Relaxed crystal structures

Na3BiNi2O6 (C2/m), relaxed in r2SCAN:
{"group": "C2/m", "cell": {"a": 5.398, "b": 9.354, "c": 5.635, "beta": 108.37}, "sites": [["Na", "2a", 0, 0, 0], ["Na", "4g", 0, 0.3252, 0], ["Bi", "2d", 0, 0.5, 0.5], ["Ni", "4h", 0, 0.1664, 0.5], ["O", "4i", 0.2342, 0, 0.7097], ["O", "8j", 0.2368, 0.3323, 0.7079]]}

CoNi2Bi2S2 (C2/m), relaxed in r2SCAN:
{"group": "C2/m", "cell": {"a": 10.974, "b": 8.096, "c": 7.968, "beta": 133.66}, "sites": [["Co", "4e", 0.25, 0.25, 0], ["Ni", "4g", 0, 0.2669, 0], ["Ni", "4i", 0.2668, 0, 0.2764], ["Bi", "4i", 0.0117, 0, 0.7771], ["Bi", "4i", 0.4994, 0, 0.7509], ["S", "8j", 0.229, 0.2318, 0.7092]]}
